Relaxed point defects in ZnPAlSe (R3m)

Each is one defect in a periodic cell, named by the atoms that it adds and removes. Nearby atoms may have rearranged, and its site needn't be the most stable one. Unless it was free, the lattice is the bulk crystal's, which may come from another functional.

One interstitial Se atom (Al14P14Se15Zn14, charge -1, atomic moments summing to 0.7 μB), relaxed in r2SCAN+rVV10:
57
Lattice="-9.7784 3.3873 0 -1.9557 10.162 0 -1.9557 -1.1291 -12.8904" pbc="T T T"
Zn -3.847 2.225 -12.854
Zn -7.836 2.303 -12.887
P -7.825 2.263 -10.568
P -9.782 5.654 -10.58
P -5.874 5.653 -10.609
P -11.772 9.037 -10.625
P -7.844 9.03 -10.589
P -3.903 9.044 -10.605
P -3.895 2.251 -10.536
Al -7.828 4.527 -9.855
Al -9.825 7.918 -9.876
Al -5.869 7.912 -9.881
Al -11.748 11.284 -9.856
Al -5.871 1.12 -9.835
Al -1.942 1.125 -9.817
Al -3.937 4.523 -9.823
P -7.829 4.493 -7.469
P -9.846 7.943 -7.504
P -5.841 7.935 -7.5
P -5.859 1.107 -7.428
P -1.928 1.149 -7.415
P -3.976 4.531 -7.412
P -11.74 11.285 -7.447
Al -7.815 2.254 -6.767
Al -11.773 9.023 -6.763
Al -3.914 9.052 -6.759
Al -3.905 2.264 -6.738
Al -9.747 5.702 -6.64
Al -5.928 5.687 -6.557
Al -7.851 8.999 -6.646
Se -7.768 6.829 -5.254
Se -3.852 2.238 -4.281
Se -7.93 2.388 -4.318
Se -3.997 8.84 -4.314
Se -11.568 9.026 -4.315
Se -5.491 5.346 -4.075
Se -10.077 5.467 -4.148
Se -7.808 9.466 -4.141
Zn -7.806 4.666 -3.396
Zn -6 7.724 -3.425
Zn -9.605 7.881 -3.408
Zn -11.738 11.262 -3.393
Zn -2.154 0.836 -3.28
Zn -7.894 11.696 -3.276
Zn -3.529 4.377 -3.212
Se -7.829 4.531 -0.988
Se -9.756 7.89 -0.997
Se -5.891 7.885 -1.012
Se -1.964 7.899 -1.01
Se -1.986 1.086 -0.922
Se -3.835 4.479 -0.864
Se -7.838 11.347 -0.926
Zn -9.806 10.155 -0.058
Zn -7.821 6.769 -0.005
Zn -3.926 6.785 -0.046
Zn -5.908 10.131 -0.019
Zn -11.724 13.535 -0.039

One interstitial P atom (Al14P15Se14Zn14, charge +1), relaxed in r2SCAN+rVV10:
57
Lattice="-9.7784 3.3873 0 -1.9557 10.162 0 -1.9557 -1.1291 -12.8904" pbc="T T T"
Zn -7.875 2.286 -12.878
Zn -3.925 2.289 -12.88
Zn -9.798 5.684 -12.881
Zn -5.913 5.752 -12.817
P -8.093 9.355 -10.866
P -3.912 2.249 -10.556
P -7.945 2.256 -10.554
P -9.744 5.7 -10.555
P -11.755 8.992 -10.565
P -3.828 9.144 -10.622
P -5.861 5.437 -10.442
Al -6.018 8.588 -10.376
Al -1.922 1.21 -9.83
Al -5.943 1.265 -9.832
Al -7.909 4.435 -9.76
Al -9.74 7.947 -9.841
Al -11.777 11.205 -9.813
Al -3.84 4.435 -9.732
P -6.724 6.94 -9.043
P -5.831 1.035 -7.42
P -1.919 1.072 -7.426
P -7.797 4.39 -7.358
P -9.746 7.86 -7.426
P -11.711 11.177 -7.422
P -3.88 4.421 -7.344
P -5.816 7.696 -7.174
Al -7.814 2.139 -6.691
Al -3.88 2.169 -6.672
Al -9.733 5.591 -6.714
Al -3.825 8.979 -6.739
Al -11.705 8.947 -6.647
Al -7.812 8.955 -6.642
Al -5.839 5.444 -6.51
Se -7.9 2.222 -4.264
Se -9.792 5.64 -4.276
Se -3.952 8.986 -4.29
Se -3.925 2.225 -4.232
Se -1.982 5.615 -4.208
Se -7.835 9.001 -4.219
Se -5.862 5.543 -4.107
Zn -1.953 1.086 -3.386
Zn -7.889 11.291 -3.404
Zn -7.887 4.469 -3.323
Zn -5.882 7.846 -3.311
Zn -9.8 7.878 -3.31
Zn -11.797 11.261 -3.3
Zn -3.886 4.448 -3.21
Se -1.964 1.184 -1.006
Se -7.835 4.577 -0.954
Se -7.964 11.381 -1.047
Se -9.796 7.917 -0.935
Se -1.996 7.937 -0.91
Se -5.887 7.963 -0.927
Se -3.934 4.575 -0.828
Zn -5.982 10.309 -0.274
Zn -9.78 3.455 -0.076
Zn -9.82 10.165 0.001

One interstitial P atom (Al14P15Se14Zn14, charge +3), loosely relaxed in r2SCAN+rVV10:
57
Lattice="-9.7784 3.3873 0 -1.9557 10.162 0 -1.9557 -1.1291 -12.8904" pbc="T T T"
P -7.769 2.041 -10.632
P -3.917 2.268 -10.553
P -9.649 5.678 -10.577
P -6.004 5.725 -10.588
P -7.803 8.889 -10.594
P -11.924 9.076 -10.635
P -3.738 9.205 -10.632
Al -7.844 4.181 -9.795
Al -10.051 8.032 -9.799
Al -5.574 8.102 -9.8
Al -11.726 11.275 -9.781
Al -5.802 1.085 -9.705
Al -1.956 1.22 -9.708
Al -3.974 4.48 -9.707
P -7.761 6.783 -9.487
P -5.845 1.116 -7.351
P -1.948 1.138 -7.353
P -7.809 4.488 -7.417
P -3.901 4.498 -7.355
P -9.782 7.9 -7.424
P -5.842 7.901 -7.42
P -11.719 11.273 -7.399
Al -9.768 5.637 -6.652
Al -5.845 5.628 -6.662
Al -7.816 9.03 -6.664
Al -3.866 9.04 -6.659
Al -7.817 2.223 -6.64
Al -3.9 2.251 -6.607
Al -11.736 9.04 -6.634
Se -5.876 5.642 -4.251
Se -7.856 9.032 -4.253
Se -7.837 2.262 -4.221
Se -3.921 2.28 -4.192
Se -9.782 5.647 -4.232
Se -1.95 5.657 -4.214
Se -3.922 9.054 -4.246
Zn -5.887 7.909 -3.414
Zn -1.971 1.142 -3.31
Zn -7.825 4.523 -3.326
Zn -3.914 4.543 -3.303
Zn -9.787 7.892 -3.298
Zn -11.762 11.308 -3.323
Zn -7.833 11.287 -3.33
Se -5.871 7.901 -1.034
Se -1.964 1.139 -0.917
Se -7.783 4.525 -0.94
Se -3.901 4.526 -0.912
Se -9.775 7.881 -0.909
Se -1.983 7.925 -0.931
Se -7.825 11.246 -0.941
Zn -5.85 3.343 -0.084
Zn -9.764 3.421 -0.084
Zn -7.774 6.793 -0.081
Zn -3.968 6.803 -0.098
Zn -5.86 10.107 -0.102
Zn -9.817 10.155 -0.085
Zn -1.961 3.387 -0.005

One interstitial P atom (Al14P15Se14Zn14, charge -1), relaxed in r2SCAN+rVV10:
57
Lattice="-9.7784 3.3873 0 -1.9557 10.162 0 -1.9557 -1.1291 -12.8904" pbc="T T T"
Zn -3.888 2.258 -12.878
Zn -3.929 9.01 -12.862
Zn -7.799 9.054 -12.876
Zn -7.828 2.245 -12.828
Zn -5.85 5.595 -12.834
P -9.845 4.842 -10.894
P -3.835 2.335 -10.559
P -11.757 9.132 -10.575
P -7.697 9.171 -10.565
P -7.751 2.137 -10.51
P -5.854 5.542 -10.526
P -4.042 8.877 -10.545
Al -2.082 0.941 -9.842
Al -5.742 1.189 -9.798
Al -7.771 4.391 -9.779
Al -3.847 4.548 -9.778
Al -5.979 7.763 -9.773
Al -11.772 11.343 -9.814
Al -9.741 8.507 -9.631
P -9.324 6.321 -9.453
P -1.957 1.117 -7.45
P -5.775 1.17 -7.382
P -7.737 4.404 -7.357
P -3.844 4.557 -7.372
P -5.877 7.87 -7.366
P -11.739 11.355 -7.391
Al -9.707 5.771 -7.198
P -9.743 8.21 -7.224
Al -7.769 2.204 -6.654
Al -3.841 2.304 -6.692
Al -5.849 5.609 -6.675
Al -3.922 9.056 -6.694
Al -7.728 9.123 -6.584
Al -11.746 9.155 -6.589
Se -9.778 5.685 -4.45
Se -7.811 2.199 -4.224
Se -3.887 2.276 -4.241
Se -5.879 5.653 -4.22
Se -1.99 5.667 -4.161
Se -7.776 9.047 -4.153
Se -3.904 9.069 -4.235
Zn -1.862 1.208 -3.362
Zn -7.914 4.519 -3.446
Zn -9.777 7.848 -3.371
Zn -3.948 4.511 -3.29
Zn -5.822 7.905 -3.271
Zn -11.752 11.312 -3.284
Zn -7.785 11.309 -3.29
Se -7.829 4.392 -1.061
Se -1.932 1.142 -0.969
Se -9.763 7.898 -0.974
Se -3.915 4.485 -0.914
Se -5.836 7.889 -0.885
Se -1.961 7.871 -0.91
Se -7.794 11.287 -0.919
Zn -7.825 6.673 -0.184
Zn -9.751 10.152 -0.004

One interstitial P atom (Al14P15Se14Zn14, charge -3), relaxed in r2SCAN+rVV10:
57
Lattice="-9.7784 3.3873 0 -1.9557 10.162 0 -1.9557 -1.1291 -12.8904" pbc="T T T"
Zn -7.837 2.242 -12.858
Zn -5.874 5.62 -12.885
Zn -11.721 2.282 -12.849
Zn -11.719 9.014 -12.85
P -3.908 2.265 -10.576
P -9.788 5.644 -10.625
P -5.851 5.621 -10.588
P -7.811 9.049 -10.598
P -7.839 2.297 -10.545
P -11.685 9.018 -10.539
P -3.942 9.015 -10.539
Al -5.886 1.126 -9.86
Al -1.938 1.123 -9.862
Al -3.905 4.531 -9.848
Al -11.742 11.288 -9.825
Al -9.716 7.876 -9.653
Al -5.928 7.859 -9.653
Al -7.84 4.584 -9.639
P -7.809 6.733 -8.201
P -1.838 1.33 -7.461
P -7.701 11.086 -7.461
P -4.125 4.496 -7.445
P -11.747 11.29 -7.414
P -7.856 4.06 -7.274
P -5.487 8.083 -7.29
P -10.112 8.161 -7.275
Al -6.111 5.702 -6.917
Al -9.564 5.824 -6.924
Al -7.769 8.756 -6.94
Al -3.907 2.246 -6.785
Al -7.717 1.886 -6.679
Al -2.291 5.732 -6.674
Al -3.667 9.306 -6.686
Se -9.739 5.691 -4.368
Se -5.919 5.667 -4.365
Se -7.812 8.991 -4.369
Se -3.912 2.263 -4.299
Se -7.788 2.161 -4.22
Se -2.055 5.683 -4.213
Se -3.848 9.12 -4.223
Zn -1.894 1.227 -3.366
Zn -7.836 4.505 -3.424
Zn -4.017 4.523 -3.371
Zn -9.786 7.926 -3.425
Zn -5.857 7.911 -3.421
Zn -7.781 11.199 -3.356
Zn -11.736 11.313 -3.273
Se -1.932 1.153 -0.978
Se -7.818 4.493 -1.014
Se -3.935 4.494 -0.98
Se -9.785 7.915 -1.015
Se -5.847 7.902 -1.014
Se -7.806 11.274 -0.967
Se -1.947 7.907 -0.9
Zn -1.952 3.403 -0.005
Zn -7.827 6.76 -0.043
Zn -5.847 10.163 -0.007

One interstitial P atom (Al14P15Se14Zn14, charge +2, atomic moments summing to 0.5 μB), loosely relaxed in r2SCAN+rVV10:
57
Lattice="-9.7784 3.3873 0 -1.9557 10.162 0 -1.9557 -1.1291 -12.8904" pbc="T T T"
Zn -3.915 2.276 -12.883
P -7.927 9.18 -10.738
P -7.833 2.224 -10.57
P -3.918 2.3 -10.558
P -9.757 5.664 -10.564
P -11.734 9.017 -10.575
P -3.773 9.137 -10.626
P -5.868 5.648 -10.462
Al -5.828 8.215 -10.526
Al -5.858 1.195 -9.797
Al -1.957 1.21 -9.821
Al -7.916 4.414 -9.788
Al -9.776 7.907 -9.827
Al -11.705 11.233 -9.82
Al -3.842 4.503 -9.731
P -6.959 6.908 -8.925
P -5.84 1.061 -7.397
P -1.949 1.1 -7.426
P -7.82 4.411 -7.375
P -3.904 4.453 -7.352
P -9.776 7.872 -7.415
P -11.714 11.206 -7.429
P -5.873 7.761 -7.219
Al -3.827 9.014 -6.753
Al -7.819 2.157 -6.67
Al -9.763 5.604 -6.694
Al -3.899 2.199 -6.649
Al -11.73 8.977 -6.645
Al -7.866 9.003 -6.605
Al -5.859 5.472 -6.527
Se -9.814 5.629 -4.262
Se -3.955 9.006 -4.306
Se -7.885 2.222 -4.246
Se -3.943 2.258 -4.214
Se -1.979 5.624 -4.215
Se -7.859 9.023 -4.2
Se -5.887 5.585 -4.135
Zn -1.989 1.1 -3.36
Zn -7.891 4.475 -3.336
Zn -9.811 7.869 -3.312
Zn -5.892 7.88 -3.346
Zn -11.799 11.267 -3.318
Zn -7.877 11.302 -3.347
Zn -3.904 4.497 -3.241
Se -1.958 1.158 -0.968
Se -7.802 4.563 -0.967
Se -5.932 7.947 -0.96
Se -7.918 11.352 -0.975
Se -3.918 4.566 -0.851
Se -9.802 7.91 -0.938
Se -1.985 7.931 -0.92
Zn -5.946 10.25 -0.2
Zn -9.738 3.45 -0.089
Zn -3.991 6.868 -0.073
Zn -5.892 3.415 -0.002
Zn -7.867 6.788 0
Zn -9.818 10.15 -0.008

One interstitial P atom (Al14P15Se14Zn14, charge -2, atomic moments summing to 0.5 μB), loosely relaxed in r2SCAN+rVV10:
57
Lattice="-9.7784 3.3873 0 -1.9557 10.162 0 -1.9557 -1.1291 -12.8904" pbc="T T T"
Zn -7.828 2.244 -12.878
Zn -11.71 2.289 -12.885
Zn -11.725 9.02 -12.875
P -7.819 2.272 -10.562
P -3.889 2.26 -10.579
P -5.833 5.632 -10.594
P -9.743 5.661 -10.571
P -11.688 9.018 -10.563
P -7.792 9.043 -10.597
P -3.899 9.044 -10.571
Al -5.862 1.121 -9.859
Al -3.896 4.521 -9.856
Al -1.919 1.14 -9.845
Al -11.733 11.28 -9.842
Al -7.793 4.542 -9.706
Al -9.719 7.911 -9.691
Al -5.859 7.89 -9.744
P -7.687 6.804 -8.084
P -4.118 4.461 -7.453
P -7.748 11.123 -7.452
P -1.854 1.313 -7.44
P -11.798 11.252 -7.428
P -7.884 4.118 -7.33
P -5.552 8.04 -7.347
P -10.11 8.128 -7.312
Al -6.075 5.634 -6.852
Al -3.923 2.226 -6.754
Al -9.585 5.822 -6.842
Al -7.832 8.831 -6.849
Al -7.795 1.926 -6.703
Al -2.299 5.691 -6.675
Al -3.722 9.282 -6.701
Se -3.928 2.26 -4.284
Se -9.754 5.681 -4.338
Se -5.914 5.662 -4.35
Se -7.829 8.993 -4.34
Se -3.88 9.097 -4.251
Se -7.813 2.185 -4.245
Se -2.048 5.672 -4.224
Zn -1.923 1.194 -3.368
Zn -7.835 4.509 -3.404
Zn -4.001 4.521 -3.356
Zn -9.802 7.916 -3.393
Zn -5.867 7.905 -3.406
Zn -7.815 11.223 -3.354
Zn -11.753 11.308 -3.301
Se -1.932 1.146 -0.982
Se -7.804 4.517 -1.002
Se -3.918 4.499 -0.971
Se -9.766 7.906 -0.992
Se -5.842 7.903 -1.006
Se -7.807 11.276 -0.968
Se -1.943 7.915 -0.925
Zn -1.939 3.393 -0.011
Zn -7.8 6.777 -0.005
Zn -3.906 6.76 -0.009
Zn -5.846 10.164 -0.015

One interstitial Al atom (Al15P14Se14Zn14, charge +3), loosely relaxed in r2SCAN+rVV10:
57
Lattice="-9.7784 3.3873 0 -1.9557 10.162 0 -1.9557 -1.1291 -12.8904" pbc="T T T"
Al -7.819 6.756 -11.472
P -7.828 2.206 -10.585
P -3.907 2.242 -10.611
P -9.723 5.654 -10.588
P -5.914 5.668 -10.588
P -11.758 9.038 -10.588
P -7.811 8.953 -10.591
P -3.876 9.033 -10.589
Al -2.018 1.082 -9.809
Al -5.862 1.174 -9.815
Al -3.856 4.459 -9.812
Al -11.738 11.273 -9.789
Al -7.823 4.384 -9.722
Al -9.876 7.938 -9.726
Al -5.765 7.947 -9.716
P -5.851 1.089 -7.438
P -1.931 1.117 -7.432
P -7.808 4.486 -7.372
P -3.913 4.495 -7.435
P -9.772 7.884 -7.375
P -5.847 7.883 -7.358
P -11.721 11.268 -7.405
Al -7.805 2.215 -6.688
Al -3.898 2.235 -6.718
Al -9.766 5.625 -6.681
Al -5.848 5.617 -6.677
Al -11.739 9.02 -6.688
Al -7.811 9.017 -6.68
Al -3.874 9.027 -6.684
Se -7.826 2.245 -4.258
Se -3.924 2.259 -4.282
Se -9.795 5.637 -4.256
Se -1.973 5.634 -4.259
Se -5.881 5.615 -4.238
Se -7.858 9.048 -4.243
Se -3.887 9.044 -4.242
Zn -5.876 7.906 -3.565
Zn -1.986 1.147 -3.362
Zn -7.861 4.497 -3.359
Zn -3.909 4.499 -3.352
Zn -9.806 7.883 -3.362
Zn -11.724 11.265 -3.355
Zn -7.825 11.312 -3.351
Se -1.913 1.137 -0.975
Se -7.821 4.461 -0.972
Se -3.917 4.46 -0.967
Se -9.801 7.919 -0.975
Se -5.863 7.888 -0.974
Se -1.913 7.909 -0.966
Se -7.845 11.3 -0.965
Zn -7.967 6.672 -0.122
Zn -3.765 6.68 -0.125
Zn -5.859 10.308 -0.13
Zn -5.874 3.378 -0.014
Zn -1.949 3.379 -0.047
Zn -9.766 10.148 -0.017
Zn -1.96 10.146 -0.021

One interstitial Al atom (Al15P14Se14Zn14, charge +2, atomic moments summing to 0.4 μB), relaxed in r2SCAN+rVV10:
57
Lattice="-9.7784 3.3873 0 -1.9557 10.162 0 -1.9557 -1.1291 -12.8904" pbc="T T T"
Al -7.825 6.761 -11.455
P -7.821 2.202 -10.574
P -3.895 2.262 -10.597
P -9.765 5.618 -10.581
P -5.894 5.633 -10.581
P -11.731 9.038 -10.579
P -7.791 9.011 -10.569
P -3.884 9.007 -10.579
Al -2.022 1.055 -9.808
Al -5.83 1.196 -9.802
Al -7.833 4.384 -9.752
Al -3.849 4.475 -9.816
Al -9.837 7.923 -9.764
Al -11.725 11.27 -9.802
Al -5.777 7.924 -9.743
P -5.855 1.111 -7.42
P -1.947 1.115 -7.423
P -7.816 4.491 -7.39
P -3.907 4.494 -7.43
P -9.769 7.886 -7.397
P -5.852 7.883 -7.377
P -11.72 11.272 -7.412
Al -7.809 2.229 -6.689
Al -3.9 2.241 -6.708
Al -9.773 5.628 -6.698
Al -5.852 5.617 -6.697
Al -11.735 9.021 -6.701
Al -7.813 9.026 -6.696
Al -3.882 9.024 -6.698
Se -7.832 2.25 -4.256
Se -3.926 2.258 -4.269
Se -9.796 5.645 -4.264
Se -5.886 5.616 -4.258
Se -1.976 5.637 -4.266
Se -7.854 9.048 -4.258
Se -3.89 9.045 -4.256
Zn -5.873 7.901 -3.526
Zn -1.98 1.143 -3.359
Zn -7.859 4.505 -3.356
Zn -3.919 4.505 -3.354
Zn -9.802 7.895 -3.364
Zn -11.731 11.269 -3.354
Zn -7.831 11.304 -3.347
Se -1.918 1.136 -0.971
Se -7.825 4.463 -0.968
Se -3.921 4.456 -0.97
Se -9.798 7.916 -0.976
Se -5.861 7.887 -1.009
Se -1.923 7.9 -0.967
Se -7.84 11.293 -0.962
Zn -7.949 6.683 -0.099
Zn -3.786 6.677 -0.102
Zn -5.857 10.292 -0.091
Zn -5.876 3.372 0
Zn -1.951 3.382 -0.028
Zn -9.768 10.149 -0.007
Zn -1.965 10.139 -0.008

Se in place of one Zn atom (Al14P14Se15Zn13, charge +2), relaxed in r2SCAN+rVV10:
56
Lattice="-9.7784 3.3873 0 -1.9557 10.162 0 -1.9557 -1.1291 -12.8904" pbc="T T T"
Zn -5.957 5.558 -12.862
Zn -7.912 8.985 -12.86
Zn -7.739 2.183 -12.849
Zn -3.888 2.397 -12.823
Zn -9.773 5.767 -12.849
Zn -11.64 8.974 -12.847
P -7.812 2.266 -10.555
P -5.874 5.629 -10.559
P -9.765 5.668 -10.551
P -11.735 9.022 -10.55
P -7.842 9.043 -10.559
P -3.915 9.04 -10.574
P -3.925 2.277 -10.533
Al -5.874 1.128 -9.809
Al -1.955 1.21 -9.833
Al -7.832 4.515 -9.809
Al -3.919 4.527 -9.801
Al -9.784 7.911 -9.791
Al -5.942 7.864 -9.839
Al -11.672 11.255 -9.829
P -5.864 1.126 -7.412
P -1.944 1.113 -7.432
P -7.813 4.518 -7.41
P -3.9 4.512 -7.407
P -9.77 7.9 -7.397
P -5.848 7.903 -7.437
P -11.737 11.296 -7.427
Al -7.815 2.264 -6.716
Al -3.902 2.251 -6.724
Al -9.766 5.642 -6.713
Al -5.853 5.643 -6.715
Al -11.725 9.034 -6.713
Al -7.808 9.033 -6.72
Al -3.903 9.032 -6.7
Se -7.84 2.262 -4.256
Se -3.923 2.261 -4.274
Se -9.786 5.654 -4.256
Se -5.876 5.661 -4.262
Se -1.964 5.656 -4.262
Se -7.828 9.038 -4.275
Se -3.932 9.046 -4.25
Zn -1.965 1.147 -3.392
Zn -7.833 4.52 -3.386
Zn -3.925 4.515 -3.385
Zn -9.781 7.92 -3.375
Zn -5.895 7.909 -3.354
Zn -11.756 11.303 -3.389
Zn -7.837 11.287 -3.375
Se -2.139 1.279 -0.964
Se -3.912 4.47 -0.994
Se -7.657 4.626 -0.953
Se -1.965 7.695 -0.962
Se -9.772 7.903 -0.983
Se -5.844 7.908 -0.968
Se -7.835 11.284 -0.984
Se -1.986 10.155 -0.097

Se in place of one Al atom (Al13P14Se15Zn14, charge +3), relaxed in r2SCAN+rVV10:
56
Lattice="-9.7784 3.3873 0 -1.9557 10.162 0 -1.9557 -1.1291 -12.8904" pbc="T T T"
P -7.808 2.265 -10.604
P -3.941 2.308 -10.608
P -9.801 5.594 -10.608
P -5.863 5.613 -10.615
P -11.679 9.043 -10.601
P -7.852 9.031 -10.612
P -3.849 9.086 -10.623
Al -5.851 1.197 -9.783
Al -2.021 1.209 -9.778
Al -7.903 4.49 -9.772
Al -3.824 4.525 -9.779
Al -9.828 7.809 -9.771
Se -5.864 7.9 -9.818
Al -11.678 11.258 -9.779
P -5.846 1.133 -7.408
P -1.954 1.143 -7.402
P -7.829 4.498 -7.402
P -3.883 4.501 -7.404
P -9.778 7.88 -7.4
P -5.857 7.89 -7.379
P -11.706 11.273 -7.404
Al -7.803 2.247 -6.667
Al -9.765 5.637 -6.654
Al -5.854 5.553 -6.694
Al -11.723 9.027 -6.661
Al -7.879 9.067 -6.687
Al -3.827 9.07 -6.698
Al -3.9 2.254 -6.648
Se -5.887 5.673 -4.275
Se -7.822 9.036 -4.271
Se -3.936 9.038 -4.279
Se -7.817 2.257 -4.239
Se -3.93 2.295 -4.225
Se -9.79 5.642 -4.237
Se -1.957 5.659 -4.244
Zn -1.983 1.139 -3.359
Zn -9.784 7.905 -3.351
Zn -11.748 11.307 -3.36
Zn -7.835 4.515 -3.34
Zn -3.925 4.562 -3.333
Zn -5.879 7.912 -3.344
Zn -7.822 11.288 -3.32
Se -1.957 1.156 -0.966
Se -9.769 7.903 -0.971
Se -5.886 7.892 -0.963
Se -1.926 7.899 -0.965
Se -7.817 4.506 -0.943
Se -3.915 4.547 -0.938
Se -7.802 11.29 -0.921
Zn -1.95 3.418 -0.056
Zn -3.905 6.827 -0.112
Zn -5.827 10.143 -0.108
Zn -1.987 10.151 -0.116
Zn -5.858 3.393 -0.047
Zn -7.845 6.76 -0.05
Zn -9.763 10.137 -0.041

Se in place of one Al atom (Al13P14Se15Zn14, charge +1), relaxed in r2SCAN+rVV10:
56
Lattice="-9.7784 3.3873 0 -1.9557 10.162 0 -1.9557 -1.1291 -12.8904" pbc="T T T"
P -7.814 2.226 -10.581
P -3.901 2.265 -10.578
P -5.882 5.51 -10.642
P -9.764 5.657 -10.575
P -11.731 9.027 -10.58
P -7.91 9.105 -10.641
P -3.787 9.118 -10.626
Al -5.845 1.167 -9.805
Al -1.952 1.186 -9.811
Al -7.868 4.478 -9.82
Al -3.878 4.499 -9.816
Al -9.8 7.889 -9.812
Se -5.87 7.891 -9.84
Al -11.697 11.259 -9.814
P -5.855 1.133 -7.411
P -1.941 1.138 -7.413
P -7.819 4.511 -7.421
P -3.899 4.513 -7.416
P -9.771 7.907 -7.413
P -11.722 11.284 -7.416
P -5.865 7.909 -7.237
Al -7.813 2.259 -6.699
Al -3.896 2.259 -6.69
Al -5.858 5.607 -6.685
Al -9.761 5.653 -6.694
Al -11.727 9.034 -6.689
Al -7.848 9.059 -6.671
Al -3.867 9.056 -6.686
Se -7.827 2.266 -4.261
Se -3.917 2.262 -4.256
Se -5.869 5.642 -4.25
Se -9.777 5.665 -4.258
Se -1.972 5.664 -4.254
Se -7.844 9.042 -4.24
Se -3.916 9.053 -4.25
Zn -5.875 7.906 -3.355
Zn -1.955 1.151 -3.343
Zn -7.831 4.519 -3.338
Zn -3.915 4.511 -3.335
Zn -9.806 7.918 -3.329
Zn -11.742 11.311 -3.338
Zn -7.834 11.299 -3.335
Se -1.946 1.139 -0.961
Se -7.811 4.52 -0.957
Se -3.907 4.502 -0.955
Se -9.775 7.901 -0.95
Se -5.876 7.902 -0.97
Se -1.95 7.897 -0.955
Se -7.831 11.294 -0.955
Zn -9.777 3.385 -0.069
Zn -3.924 6.774 -0.083
Zn -5.864 10.166 -0.091
Zn -5.87 3.382 -0.018
Zn -1.948 3.39 -0.017
Zn -7.827 6.77 -0.014
Zn -9.781 10.151 -0.015

P in place of one Zn atom (Al14P15Se14Zn13, charge +3), relaxed in r2SCAN+rVV10:
56
Lattice="-9.7784 3.3873 0 -1.9557 10.162 0 -1.9557 -1.1291 -12.8904" pbc="T T T"
Zn -7.743 2.198 -12.846
Zn -3.9 2.396 -12.828
Zn -5.983 5.581 -12.819
Zn -9.875 5.775 -12.836
Zn -7.909 8.891 -12.834
Zn -11.59 9.041 -12.829
P -3.911 9.036 -10.741
P -7.809 2.267 -10.559
P -9.767 5.664 -10.55
P -3.928 2.269 -10.544
P -5.864 5.619 -10.538
P -11.736 9.018 -10.546
P -7.841 9.038 -10.548
Al -1.958 1.209 -9.858
Al -5.94 7.856 -9.859
Al -11.666 11.25 -9.856
Al -5.869 1.127 -9.804
Al -7.834 4.511 -9.806
Al -3.911 4.513 -9.784
Al -9.787 7.907 -9.781
P -1.943 1.098 -7.456
P -5.835 7.896 -7.455
P -11.74 11.301 -7.453
P -5.856 1.126 -7.408
P -7.817 4.516 -7.412
P -3.893 4.502 -7.385
P -9.778 7.904 -7.391
Al -3.887 2.239 -6.71
Al -7.815 2.26 -6.734
Al -9.773 5.64 -6.733
Al -5.854 5.633 -6.717
Al -7.802 9.027 -6.739
Al -3.9 9.028 -6.718
Al -11.727 9.05 -6.704
Se -7.809 2.251 -4.259
Se -9.804 5.69 -4.264
Se -7.82 9.033 -4.291
Se -3.952 9.033 -4.263
Se -3.874 2.257 -4.237
Se -5.901 5.633 -4.244
Se -1.981 5.712 -4.234
Zn -1.918 1.112 -3.401
Zn -7.889 4.506 -3.431
Zn -3.922 4.526 -3.39
Zn -5.909 7.887 -3.373
Zn -9.792 7.965 -3.395
Zn -7.795 11.271 -3.393
Zn -11.754 11.371 -3.403
Se -3.908 4.514 -0.991
Se -5.899 7.821 -0.981
Se -9.824 7.982 -0.997
Se -7.75 11.294 -0.994
Se -1.851 1.06 -0.867
Se -7.94 4.483 -0.886
Se -1.959 8.038 -0.87
P -9.786 3.388 -0.058

P in place of one Zn atom (Al14P15Se14Zn13, charge +1), relaxed in r2SCAN+rVV10:
56
Lattice="-9.7784 3.3873 0 -1.9557 10.162 0 -1.9557 -1.1291 -12.8904" pbc="T T T"
Zn -7.788 2.208 -12.862
Zn -3.89 2.362 -12.852
Zn -5.932 5.558 -12.875
Zn -9.749 5.746 -12.856
Zn -11.68 8.976 -12.869
Zn -7.871 9.015 -12.871
P -3.917 9.054 -10.655
P -7.82 2.269 -10.555
P -5.874 5.638 -10.561
P -11.736 9.031 -10.558
P -7.837 9.049 -10.559
P -3.922 2.278 -10.546
P -9.769 5.671 -10.549
Al -1.958 1.175 -9.853
Al -5.904 7.892 -9.864
Al -11.716 11.282 -9.854
Al -5.876 1.136 -9.816
Al -7.831 4.522 -9.816
Al -3.919 4.528 -9.814
Al -9.785 7.917 -9.803
P -5.865 1.129 -7.41
P -1.946 1.116 -7.437
P -7.816 4.519 -7.41
P -3.905 4.513 -7.412
P -9.771 7.902 -7.402
P -5.85 7.905 -7.446
P -11.739 11.297 -7.437
Al -7.821 2.263 -6.709
Al -3.9 2.253 -6.718
Al -9.771 5.643 -6.708
Al -5.855 5.648 -6.711
Al -11.728 9.037 -6.717
Al -7.806 9.032 -6.718
Al -3.904 9.034 -6.703
Se -3.92 2.257 -4.269
Se -9.789 5.648 -4.253
Se -5.875 5.653 -4.259
Se -1.967 5.652 -4.27
Se -7.829 9.038 -4.27
Se -3.921 9.043 -4.252
Se -7.841 2.263 -4.25
Zn -3.921 4.511 -3.358
Zn -9.789 7.915 -3.361
Zn -7.836 11.292 -3.351
Zn -1.967 1.139 -3.349
Zn -7.833 4.522 -3.341
Zn -5.884 7.906 -3.345
Zn -11.75 11.29 -3.347
Se -3.926 4.461 -0.975
Se -1.973 7.714 -0.95
Se -9.754 7.888 -0.975
Se -5.833 7.923 -0.962
Se -7.837 11.282 -0.965
Se -2.052 1.233 -0.934
Se -7.731 4.61 -0.925
P -11.75 13.535 -0.119
